Relaxed structures: amorphous In54Hf27Al19 oxide

A learned potential made each cell by melting and quenching, and DFT then relaxed it at 0 K.

A cell of the glass, with its volume free (Al7Hf10In21O62), relaxed in r2SCAN+rVV10:
100
Lattice="10.8917 0 0 0 10.8917 0 0 0 10.8917" pbc="T T T"
Al 3.483 4.527 0.132
O 5.318 4.316 0.194
O 10.084 10.728 0.219
O 8.099 7.646 0.27
O 6.888 10.02 0.348
O 10.79 5.017 0.408
In 3.644 7.663 0.468
O 9.205 2.38 0.683
O 7.936 5.019 0.937
In 5.013 10.858 0.859
In 8.313 0.468 1.016
In 1.066 0.654 1.032
O 5.557 6.69 1.135
O 6.382 1.614 1.19
O 2.641 4.572 1.676
O 2.048 7.256 1.667
O 10.465 7.319 1.751
O 3.284 0.907 1.929
Hf 6.328 4.613 2.035
Hf 0.859 5.583 2.044
O 4.239 9.249 1.968
In 8.492 7.128 2.3
O 0.858 2.273 2.352
In 9.664 2.734 2.662
O 1.157 10.323 2.737
O 4.927 3.331 2.846
O 9.232 0.711 2.937
Al 6.183 2.06 2.918
In 2.81 2.813 2.885
O 7.515 3.216 3.031
In 5.536 7.881 3.054
O 10.209 4.593 3.183
In 0.901 8.213 3.317
O 7.411 8.69 3.285
O 6.487 5.881 3.527
O 5.57 0.633 3.644
Hf 3.375 10.486 3.553
Al 10.549 10.763 3.728
O 3.935 6.849 3.954
O 1.14 6.271 4.054
O 10.065 9.167 4.209
O 8.873 6.843 4.338
In 4.843 5.135 4.669
O 4.892 9.381 4.699
O 3.069 3.798 4.767
Al 8.473 8.592 4.81
O 2.175 9.301 4.774
O 3.027 1.037 4.921
In 9.04 4.883 4.912
O 0.215 0.717 5.136
Al 6.041 10.702 5.136
O 7.677 10.254 5.533
O 8.376 2.915 5.722
O 5.643 3.55 5.655
In 1.697 5.133 5.692
In 3.639 7.949 5.722
O 10.748 4.388 6.157
Hf 4.082 2.381 6.322
O 5.081 6.474 6.448
Hf 1.757 10.881 6.393
O 5.331 0.726 6.454
In 9.822 1.769 6.451
O 8.298 8.218 6.611
O 8.21 5.335 6.816
O 2.475 6.676 7.04
O 3.234 9.425 7.181
In 7.027 3.585 7.311
O 2.659 3.85 7.325
Al 8.072 9.878 7.324
In 6.923 6.896 7.354
O 0.739 9.529 7.548
O 0.548 1.239 7.586
O 2.965 1.177 7.621
O 9.114 0.324 7.77
In 10.125 5.389 7.867
O 5.071 2.979 8.065
In 4.042 5.301 8.091
In 4.663 10.495 8.273
O 6.679 9.972 8.397
Hf 1.919 8.198 8.541
O 6.103 5.272 8.594
Hf 1.707 2.527 8.773
O 0.393 6.781 8.769
O 10.746 3.545 8.933
O 9.018 9.102 9.136
Hf 10.605 10.533 9.111
O 7.705 3.069 9.3
O 6.384 7.686 9.273
O 8.73 5.746 9.461
O 3.548 8.826 9.664
O 4.686 0.784 9.94
O 1.248 0.91 9.933
Al 7.389 9.019 9.883
In 5.776 2.524 9.989
O 3.353 5.966 9.995
O 0.788 8.942 10.057
O 2.954 3.159 10.15
Hf 6.807 6.062 10.341
Hf 9.356 3.938 10.402
In 10.14 7.493 10.434

A cell of the glass, with its volume free (Al8Hf10In20O62), relaxed in r2SCAN+rVV10:
100
Lattice="10.7214 0 0 0 10.7214 0 0 0 10.7214" pbc="T T T"
O 0.329 9.172 0.009
In 2.807 5.02 0.282
O 5.585 10.02 0.391
In 6.107 3.72 0.543
O 4.857 5.348 0.657
O 10.669 2.22 0.775
O 2.052 6.974 1.046
In 4.055 0.635 1.133
Al 8.473 5.988 1.098
O 7.876 2.688 1.151
O 9.966 5.092 1.165
O 8.877 7.706 1.288
In 9.238 0.858 1.484
O 2.143 1.386 1.765
O 2.878 9.448 1.842
O 5.342 7.682 2.033
O 1.96 4.459 2.102
O 7.859 10.278 2.364
O 7.645 5.373 2.506
In 0.522 5.949 2.488
O 10.495 10.113 2.55
O 5.216 0.79 2.803
In 0.878 2.875 2.811
O 5.773 3.53 2.832
In 3.35 7.679 2.889
In 5.986 9.589 2.864
In 5.694 5.711 2.969
Hf 9.031 8.817 3.124
O 9.49 2.128 3.192
Hf 7.806 3.254 3.295
In 1.677 10.571 3.278
O 3.892 5.85 3.791
O 1.716 6.878 3.881
O 10.018 7.2 4.032
O 7.272 8.153 4.02
In 4.785 2.201 4.244
O 0.49 4.48 4.325
O 0.735 1.453 4.397
O 4.561 8.948 4.359
O 2.894 3.109 4.641
O 7.455 1.783 4.668
O 8.683 4.305 4.715
O 3.305 0.599 4.787
O 9.308 9.748 4.946
Hf 2.466 5.055 4.994
O 1.755 9.187 5.03
Hf 9.419 1.036 5.051
In 8.377 6.326 5.137
O 6.269 5.882 5.171
Al 0.765 7.646 5.185
Al 3.413 9.711 5.614
Al 10.163 4.051 5.827
In 5.837 7.87 5.801
O 5.473 3.14 5.951
Hf 2.031 1.779 6.063
O 1.679 6.526 6.382
O 9.375 2.533 6.534
O 3.822 5.213 6.503
O 0.277 0.624 6.631
Al 5.579 4.862 6.556
O 10.478 8.13 6.571
O 1.068 3.657 6.658
O 9.726 5.569 6.667
O 7.768 7.846 6.721
O 4.001 8.418 6.721
Al 8.954 9.208 6.665
O 8.291 0.254 6.811
In 7.127 2.324 6.94
O 2.825 10.695 7.127
O 7.039 4.425 7.52
In 1.073 9.56 7.467
O 2.952 2.586 7.706
O 5.505 6.448 7.784
Hf 3.468 6.792 7.839
O 5.878 0.853 8.075
Hf 0.335 6.192 8.054
Hf 9.647 1.057 8.243
O 9.742 9.674 8.321
Al 1.607 3.516 8.546
In 7.561 6.225 8.476
In 3.934 1.112 8.668
O 1.633 7.944 8.653
O 2.27 5.363 8.834
O 0 4.365 8.998
O 0.638 1.654 9.067
O 8.208 2.26 9.054
O 9.584 6.959 9.154
O 3.828 7.752 9.713
O 7.29 8.002 9.691
In 6.759 0.718 9.967
Hf 9.224 8.703 10.131
O 2.684 0.174 10.183
O 2.354 3.123 10.211
O 8.682 0.009 10.333
In 9.377 3.602 10.386
O 7.682 5.143 10.432
O 5.128 2.012 10.531
Hf 2.192 8.688 10.638
Al 1.484 1.649 10.7
In 5.566 7.909 10.702

A cell of the glass, with its volume free (Al7Hf11In21O64), relaxed in r2SCAN+rVV10:
103
Lattice="10.8927 0 0 0 10.8927 0 0 0 10.8927" pbc="T T T"
O 0.699 6.053 0.174
O 7.775 10.143 0.196
Al 3.585 1.392 0.309
O 6.528 4.571 0.302
O 4.474 6.143 0.251
O 2.707 10.54 0.301
In 0.608 9.81 0.393
O 3.842 3.291 0.541
O 0.823 2.882 0.599
O 9.163 4.904 0.569
In 2.628 6.834 0.58
O 10.126 0.585 0.768
O 10.002 8.428 0.796
Hf 7.969 3.491 1.471
Hf 0.171 4.648 1.458
O 4.978 9.338 1.713
In 5.835 6.026 1.785
O 7.154 7.722 1.916
In 8.428 0.008 1.995
O 3.033 1.364 2.051
In 0.717 1.5 2.204
O 2.099 5.143 2.181
In 3.079 9.86 2.339
O 2.367 7.815 2.367
Hf 3.332 3.427 2.527
In 9.19 7.616 2.47
O 1.016 10.261 2.451
O 9.704 3.621 2.71
O 7.816 1.779 2.78
Al 5.977 8.647 2.943
O 7.156 4.716 2.951
O 10.764 6.117 3.061
O 4.619 4.885 3.165
O 9.032 9.543 3.435
Al 1.635 6.601 3.465
O 5.056 2.505 3.563
O 1.597 2.904 3.599
O 5.174 7.311 3.633
O 10.542 1.062 3.991
O 6.484 9.83 4.108
Al 5.954 3.926 4.152
In 8.971 4.978 4.18
In 0.023 9.838 4.259
O 8.672 7.15 4.421
O 3.522 10.068 4.366
Al 4.397 6.171 4.641
In 4.775 0.785 4.66
In 8.704 1.85 4.735
O 1.076 7.994 4.733
O 2.644 5.833 4.756
O 7.471 3.525 5.159
Hf 1.162 1.951 5.399
O 5.367 4.97 5.515
Hf 7.738 8.931 5.496
O 3.166 1.923 5.58
O 10.284 2.93 5.823
O 0.93 10.838 5.92
O 8.142 0.282 5.955
In 10.444 7.085 5.995
In 2.782 9.054 6.027
O 9.723 9.031 6.148
O 9.27 5.354 6.188
O 4.018 7.335 6.399
O 7.131 7.198 6.499
O 5.479 1.322 6.56
In 7.044 5.087 6.767
In 2.808 5.613 6.911
O 6.461 9.531 6.986
Al 6.814 0.343 7.125
O 0.703 5.697 7.106
O 1.504 2.369 7.417
O 3.235 10.626 7.414
Hf 3.715 1.966 7.571
Hf 10.107 3.976 7.551
O 1.116 8.408 7.614
Hf 0.034 10.069 7.59
O 3.632 3.981 7.747
In 5.691 7.741 7.939
O 8.251 4.206 8.282
O 5.849 5.608 8.532
O 10.024 2.04 8.562
O 9.295 9.917 8.706
O 7.094 0.768 8.766
O 5.259 2.81 9.027
O 9.651 6.753 9
O 0.446 4.271 9.145
O 2.806 5.929 9.139
Hf 0.781 6.497 9.13
In 2.803 9.805 9.236
O 0.793 0.031 9.293
O 4.564 8.763 9.349
Hf 0.961 2.304 9.416
O 2.896 1.679 9.532
Hf 4.467 4.603 9.666
In 8.928 0.793 9.816
In 7.822 5.571 9.811
O 6.969 7.621 9.849
Al 6.257 1.76 9.937
In 8.805 8.436 10.018
O 1.602 8.258 10.168
In 5.829 9.516 10.749
O 5.195 0.718 10.857
O 7.697 2.171 10.888

A cell of the glass, with its volume free (Al7Hf10In21O62), relaxed in r2SCAN+rVV10:
100
Lattice="10.7979 0 0 0 10.7979 0 0 0 10.7979" pbc="T T T"
In 7.121 2.244 0.048
O 0.462 7.716 0.113
Hf 3.555 10.234 0.414
O 3.116 4.874 0.536
O 2.929 1.437 0.782
Al 10.377 3.41 0.82
In 5.448 7.547 1.048
O 3.427 8.218 1.015
In 0.081 9.664 0.967
In 7.727 10.026 1.071
O 8.704 3.058 1.241
In 9.789 6.552 1.198
O 0.552 2.04 1.414
O 5.392 3.153 1.532
O 0.134 4.9 1.488
O 7.653 5.681 1.492
O 6.977 1.022 1.748
O 8.924 8.39 1.681
O 4.663 10.705 2.077
O 1.827 10.194 2.178
O 9.459 0.007 2.363
O 5.175 6.082 2.425
In 3.398 5.052 2.627
O 6.491 8.66 2.625
Hf 2.062 1.522 2.758
Al 5.551 1.568 2.844
Hf 6.477 4.534 2.783
O 1.949 6.533 2.755
In 8.705 1.988 3.075
In 2.417 8.457 3.195
O 2.111 3.575 3.443
Al 5.353 9.777 3.396
O 9.853 6.618 3.469
O 3.914 1.822 3.634
In 0.524 4.957 3.577
Hf 7.922 7.486 3.582
O 6.757 2.746 3.692
O 0.696 1.076 4.15
O 9.793 3.599 4.086
O 6.135 0.274 4.221
O 7.486 5.605 4.164
O 4.063 9.081 4.326
In 10.032 10.335 4.312
O 4.719 4.612 4.367
O 0.983 8.973 4.729
O 8.928 8.661 4.9
O 8.71 1.122 5.046
In 3.559 3.152 5.346
O 6.604 7.72 5.281
O 1.256 5.872 5.449
In 10.604 7.308 5.37
In 8.95 4.555 5.734
In 5.731 5.862 5.733
Hf 6.841 0.959 6.005
In 0.125 1.814 6.031
Al 4.187 9.094 6.111
O 7.069 4.165 6.237
O 2.229 1.943 6.361
O 4.015 7.332 6.359
Al 1.155 9.524 6.481
O 10.498 10.496 6.509
O 5.181 2.21 6.672
O 10.476 3.652 6.804
O 9.208 6.497 6.792
O 2.777 9.942 6.8
O 5.255 10.349 6.834
In 7.91 8.231 6.875
O 2.916 4.479 7.045
Hf 2.425 6.371 7.164
O 0.907 7.946 7.234
O 7.628 10.303 7.22
O 7.806 1.924 7.645
In 3.551 0.997 7.671
O 5.519 5.314 7.793
Hf 6.425 3.413 7.987
In 1.176 3.723 8.219
O 6.204 8.08 8.223
O 0.174 1.306 8.306
Hf 9.268 0.195 8.46
O 9.237 8.928 8.513
O 1.159 5.81 8.827
Al 5.199 6.72 8.755
In 10.32 7.174 8.774
Hf 6.104 9.997 8.835
O 3.49 7.024 8.975
O 2.571 2.347 9.133
O 4.27 10.654 9.34
O 5.42 2.358 9.492
O 7.448 3.996 9.676
O 7.555 0.299 9.832
O 0.101 3.264 9.988
O 8.964 6.318 10.053
Hf 1.009 1.364 10.21
O 5.939 6.286 10.288
O 1.735 10.236 10.334
O 10.017 0.193 10.397
Al 7.505 5.521 10.499
In 3.918 3.092 10.684
In 2.254 6.641 10.652
O 5.942 9.267 10.777

A cell of the glass, with its volume free (Al7Hf11In21O64), relaxed in r2SCAN+rVV10:
103
Lattice="10.9537 0 0 0 10.9537 0 0 0 10.9537" pbc="T T T"
O 3.867 2.636 0.096
Al 0.846 7.668 0.135
O 9.678 4.418 0.184
O 2.34 8.691 0.44
O 9.845 1.622 0.547
In 7.035 8.344 0.516
Al 6.017 4.734 0.603
O 1.389 6.029 0.63
O 6.604 6.353 0.832
Hf 4.023 9.807 0.774
O 1.366 1.01 0.879
In 8.191 0.481 0.991
O 7.39 3.523 1.131
O 4.853 0.768 1.245
O 2.05 3.639 1.682
Hf 3.004 1.855 1.789
O 10.927 8.309 1.778
O 5.243 8.627 1.789
Al 0.019 1.262 2.047
O 5.132 4.513 2.096
In 9.076 4.293 2.283
O 7.925 8.997 2.342
O 3.048 10.511 2.469
O 9.947 10.833 2.62
In 6.017 2.591 2.656
In 1.63 5.435 2.672
In 1.699 8.947 2.659
O 7.136 0.705 2.788
Al 9.63 9.081 2.757
O 10.071 2.523 2.983
In 6.265 6.196 2.976
O 8.334 6.055 3.119
O 1.44 1.542 3.426
In 6.182 9.72 3.361
O 4.154 2.209 3.562
O 10.726 4.956 3.557
O 2.194 7.188 3.655
O 7.616 3.228 3.846
In 8.728 1.275 4.152
O 6.024 7.847 4.212
O 2.069 4.231 4.39
In 2.94 0.276 4.478
O 9.866 8.609 4.475
Hf 0.428 3.057 4.586
O 5.285 5.399 4.745
In 9.675 6.443 4.737
O 1.676 9.5 4.769
O 4.945 10.494 4.816
In 3.905 3.849 5.092
O 10.421 0.983 5.32
Al 1.862 7.743 5.358
O 9.709 3.71 5.797
In 7.582 3.791 5.85
Hf 5.292 7.067 5.849
O 7.544 1.183 5.857
O 8.031 5.904 5.992
O 0.542 6.683 5.971
In 10.674 10.024 5.992
In 5.476 1 6.208
O 3.372 1.321 6.186
O 5.558 3.151 6.19
O 3.33 7.255 6.248
O 1.127 2.85 6.482
O 6.579 8.253 6.89
O 1.03 8.884 7.209
O 3.382 4.276 7.252
O 5.766 5.903 7.57
In 10.62 3.697 7.678
Al 0.332 7.142 7.698
Hf 2.516 2.267 7.77
Hf 7.742 6.707 7.818
O 9.571 7.627 7.768
O 9.344 10.368 7.79
In 8.101 1.073 7.878
O 7.326 3.151 7.987
O 6.074 0.285 8.112
Hf 5.273 4.007 8.194
O 1.531 0.527 8.291
In 3.271 6.524 8.309
O 0.116 5.492 8.549
O 4.401 2.207 8.563
O 3.876 8.532 8.619
In 5.822 9.236 8.565
O 9.632 2.263 8.867
Hf 2.095 9.604 8.968
O 8.473 5.263 9.077
O 1.499 7.484 9.143
O 1.345 3.048 9.33
Hf 9.487 9.053 9.332
O 7.466 8.041 9.372
O 3.971 5.197 9.668
In 0.314 1.2 9.985
O 6.189 4.011 10.004
Al 9.975 5.684 9.973
O 0.307 9.801 9.97
O 3.485 10.826 9.967
Hf 5.127 1.166 10.147
Hf 8.172 3.338 10.073
O 7.21 1.469 10.286
O 10.138 7.35 10.425
O 5.774 9.947 10.553
In 2.405 4.286 10.695
O 8.535 9.809 10.844

A cell of the glass, with its volume free (Al8Hf10In20O62), relaxed in r2SCAN+rVV10:
100
Lattice="10.8164 0 0 0 10.8164 0 0 0 10.8164" pbc="T T T"
O 10.182 5.52 0.131
O 3.754 1.502 0.173
In 1.307 4.334 0.244
O 7.349 6.055 0.359
O 1.552 7.951 0.487
O 9.513 1.535 0.574
Hf 7.516 2.03 0.696
O 6.913 8.634 0.687
O 4.212 7.131 0.818
O 5.862 3.278 0.965
O 6.11 0.555 1.204
O 1.041 0.429 1.275
O 3.465 9.384 1.462
In 10.749 9.486 1.631
O 0.484 3.339 1.834
O 10.026 7.428 1.828
O 1.778 5.703 1.853
In 7.931 7.23 2.037
In 4.776 1.888 2.215
Hf 2.75 7.462 2.219
In 5.577 9.569 2.257
O 8.274 2.71 2.431
Hf 10.127 1.806 2.498
In 10.63 5.451 2.632
O 9.309 10.645 2.561
In 2.361 0.079 2.903
O 2.956 2.22 2.938
O 6.347 7.84 3.215
O 1.336 8.942 3.232
O 8.576 5.659 3.373
O 4.294 10.747 3.609
In 7.297 4.02 3.689
O 0.711 1.094 3.905
O 6.741 10.518 3.886
O 5.807 2.534 3.955
O 3.646 7.267 4.021
In 1.54 3.15 4.063
O 10.364 3.82 4.093
Al 8.442 10.534 4.075
O 5.66 5.162 4.328
O 0.534 6.453 4.511
O 2.929 4.554 4.628
O 9.008 1.285 4.764
Hf 5.535 7.114 4.894
O 8.966 9.096 4.904
In 0.191 8.487 5.095
Hf 4.566 3.629 5.179
Hf 5.391 0.139 5.39
In 9.604 5.297 5.425
In 2.413 6.36 5.567
O 7.885 3.837 5.847
O 4.074 1.785 5.865
In 0.019 1.056 5.962
O 7.231 6.579 5.994
O 5.564 8.951 5.965
Al 8.132 2.074 6.126
O 1.291 2.656 6.138
O 6.788 1.057 6.385
O 0.548 10.017 6.437
O 9.803 7.166 6.566
O 2.288 8.197 6.575
O 4.518 6.739 6.748
In 7.964 8.401 6.724
O 4.966 4.21 7.048
O 10.635 4.739 7.223
O 9.387 1.957 7.347
O 2.456 5.219 7.328
In 6.835 5.117 7.436
O 4.355 10.623 7.404
Al 4.003 1.513 7.596
Hf 3.941 8.642 7.574
Hf 1.421 3.617 7.86
Al 10.093 6.202 8.002
O 9.046 9.565 8.011
Al 3.964 5.646 8.162
O 2.518 1.915 8.406
In 0.336 9.27 8.408
O 8.522 5.654 8.631
O 5.268 2.027 8.747
O 6.805 7.989 8.669
O 0.251 7.171 9.039
O 3.724 7.222 9.112
O 0.154 0.435 9.188
O 5.493 5.349 9.224
O 2.347 9.565 9.245
Hf 9.592 1.816 9.348
O 0.287 3.19 9.533
O 2.86 4.42 9.657
O 7.624 0.669 9.842
In 8.065 9.394 9.822
O 4.802 9.202 9.869
In 5.361 0.333 9.957
O 8.172 3.369 10.092
In 4.638 3.455 10.118
In 1.972 0.719 10.161
Hf 5.765 7.215 10.249
Al 8.532 5.076 10.302
Al 3.165 8.5 10.501
O 9.942 8.903 10.579
Al 10.754 7.286 10.812
